Relaxed surfaces of CaSc4Au5 (P4/mmm)

Miller indices refer to the conventional cell with roughly a = 3.4 Å, c = 17.4 Å. A slab's termination, or an adsorbate's site, needn't be the most stable one. Unless it was free, the lattice is the bulk crystal's, which may come from another functional.

A (110) slab (20 Au, 4 Ca and 16 Sc atoms), relaxed in r2SCAN:
40
Lattice="4.8369 0 0 0 17.2104 0 0 0 22.2753" pbc="T T F"
Ca 0 0 7.265
Sc 0 3.604 7.497
Sc 0 6.945 7.482
Sc 0 10.265 7.482
Sc 0 13.606 7.497
Au 2.418 2.067 7.668
Au 2.418 5.286 7.727
Au 2.418 8.605 7.726
Au 2.418 11.925 7.727
Au 2.418 15.144 7.668
Au 0 2.082 9.823
Au 0 5.285 9.769
Au 0 8.605 9.783
Au 0 11.925 9.769
Au 0 15.129 9.823
Ca 2.418 0 9.897
Sc 2.418 3.58 9.976
Sc 2.418 6.935 9.976
Sc 2.418 10.276 9.976
Sc 2.418 13.631 9.976
Sc 0 3.58 12.3
Sc 0 6.935 12.299
Sc 0 10.276 12.299
Sc 0 13.631 12.3
Ca 0 0 12.378
Au 2.418 2.082 12.452
Au 2.418 5.285 12.506
Au 2.418 8.605 12.492
Au 2.418 11.925 12.506
Au 2.418 15.129 12.452
Au 0 5.286 14.548
Au 0 8.605 14.549
Au 0 11.925 14.548
Au 0 2.067 14.607
Au 0 15.144 14.607
Sc 2.418 3.604 14.778
Sc 2.418 6.945 14.794
Sc 2.418 10.265 14.794
Sc 2.418 13.606 14.778
Ca 2.418 0 15.01

A (110) slab with H added as an adsorbate (40 Au, 8 Ca, 1 H and 32 Sc atoms), relaxed in r2SCAN with the first 40 atoms held:
81
Lattice="9.6738 0 0 0 17.2104 0 0 0 22.2753" pbc="T T F"
Ca 0 0 6.015
Ca 4.837 0 6.015
Sc 0 3.604 6.247
Sc 4.837 3.604 6.247
Sc 0 6.945 6.232
Sc 4.837 6.945 6.232
Sc 0 10.265 6.232
Sc 4.837 10.265 6.232
Sc 0 13.606 6.247
Sc 4.837 13.606 6.247
Au 2.418 2.067 6.418
Au 7.255 2.067 6.418
Au 2.418 15.144 6.418
Au 7.255 15.144 6.418
Au 2.418 5.286 6.477
Au 7.255 5.286 6.477
Au 2.418 8.605 6.476
Au 7.255 8.605 6.476
Au 2.418 11.925 6.477
Au 7.255 11.925 6.477
Au 0 5.285 8.519
Au 4.837 5.285 8.519
Au 0 8.605 8.533
Au 4.837 8.605 8.533
Au 0 11.925 8.519
Au 4.837 11.925 8.519
Ca 2.418 0 8.647
Ca 7.255 0 8.647
Au 0 2.082 8.573
Au 4.837 2.082 8.573
Au 0 15.129 8.573
Au 4.837 15.129 8.573
Sc 2.418 3.58 8.726
Sc 7.255 3.58 8.726
Sc 2.418 6.935 8.726
Sc 7.255 6.935 8.726
Sc 2.418 10.276 8.726
Sc 7.255 10.276 8.726
Sc 2.418 13.631 8.726
Sc 7.255 13.631 8.726
Sc 0.019 6.918 11.038
Sc 4.818 6.918 11.038
Sc 0.019 10.292 11.038
Sc 4.818 10.292 11.038
Ca 4.84 0 11.137
Ca 9.67 0 11.137
Sc 0.006 3.577 11.057
Sc 4.831 3.577 11.057
Au 7.255 8.605 11.094
Sc 0.006 13.634 11.057
Sc 4.831 13.634 11.057
Au 2.418 2.075 11.211
Au 7.255 2.081 11.202
Au 7.255 5.259 11.244
Au 7.255 11.951 11.244
Au 2.418 15.135 11.211
Au 7.255 15.129 11.202
Au 2.418 5.302 11.283
Au 2.418 8.605 11.256
Au 2.418 11.909 11.283
Au 4.948 8.605 13.219
Au 9.562 8.605 13.219
Au 0.016 5.3 13.302
Au 4.821 5.3 13.302
Au 0.016 11.91 13.302
Au 4.821 11.91 13.302
Au 0.002 2.07 13.364
Au 4.835 2.07 13.364
Au 0.002 15.141 13.364
Au 4.835 15.141 13.364
Sc 2.418 3.611 13.534
Sc 7.255 3.605 13.525
Sc 7.255 6.925 13.501
Sc 7.255 10.286 13.501
Sc 2.418 13.599 13.534
Sc 7.255 13.605 13.525
Sc 2.418 7.017 13.629
Sc 2.418 10.194 13.629
Ca 2.418 0 13.776
Ca 7.255 0 13.773
H 2.418 8.605 14.819

A (110) slab with H added as an adsorbate (40 Au, 8 Ca, 1 H and 32 Sc atoms), relaxed in r2SCAN with the first 40 atoms held:
81
Lattice="9.6738 0 0 0 17.2104 0 0 0 22.2753" pbc="T T F"
Ca 0 0 6.015
Ca 4.837 0 6.015
Sc 0 3.604 6.247
Sc 4.837 3.604 6.247
Sc 0 6.945 6.232
Sc 4.837 6.945 6.232
Sc 0 10.265 6.232
Sc 4.837 10.265 6.232
Sc 0 13.606 6.247
Sc 4.837 13.606 6.247
Au 2.418 2.067 6.418
Au 7.255 2.067 6.418
Au 2.418 15.144 6.418
Au 7.255 15.144 6.418
Au 2.418 5.286 6.477
Au 7.255 5.286 6.477
Au 2.418 8.605 6.476
Au 7.255 8.605 6.476
Au 2.418 11.925 6.477
Au 7.255 11.925 6.477
Au 0 5.285 8.519
Au 4.837 5.285 8.519
Au 0 8.605 8.533
Au 4.837 8.605 8.533
Au 0 11.925 8.519
Au 4.837 11.925 8.519
Ca 2.418 0 8.647
Ca 7.255 0 8.647
Au 0 2.082 8.573
Au 4.837 2.082 8.573
Au 0 15.129 8.573
Au 4.837 15.129 8.573
Sc 2.418 3.58 8.726
Sc 7.255 3.58 8.726
Sc 2.418 6.935 8.726
Sc 7.255 6.935 8.726
Sc 2.418 10.276 8.726
Sc 7.255 10.276 8.726
Sc 2.418 13.631 8.726
Sc 7.255 13.631 8.726
Sc 0.016 3.582 11.043
Sc 4.821 3.583 11.043
Sc 0.018 6.926 11.049
Sc 4.82 6.927 11.049
Sc 4.845 10.275 11.044
Sc 9.666 10.274 11.044
Au 7.254 2.069 11.124
Sc 0.002 13.631 11.057
Sc 4.835 13.63 11.057
Ca 0.021 17.196 11.127
Ca 4.816 17.195 11.127
Au 7.256 5.297 11.234
Au 2.418 8.646 11.227
Au 7.256 8.569 11.219
Au 7.256 11.942 11.25
Au 2.418 15.124 11.195
Au 7.256 15.129 11.202
Au 2.418 2.078 11.251
Au 2.42 5.229 11.286
Au 2.418 11.903 11.264
Au 4.925 2.062 13.297
Au 9.587 2.065 13.3
Au 0.008 5.274 13.297
Au 4.829 5.275 13.296
Au 0.002 8.603 13.292
Au 4.836 8.603 13.292
Au 0.003 11.922 13.297
Au 4.835 11.922 13.297
Au 0.005 15.154 13.367
Au 4.832 15.153 13.367
Sc 7.255 3.625 13.499
Sc 2.419 6.934 13.524
Sc 7.256 6.937 13.543
Sc 7.256 10.262 13.526
Sc 2.418 13.617 13.526
Sc 7.256 13.609 13.527
Sc 2.419 10.267 13.558
Sc 2.421 3.498 13.659
Ca 7.255 17.19 13.758
Ca 2.419 0.098 13.881
H 2.42 2.05 14.968
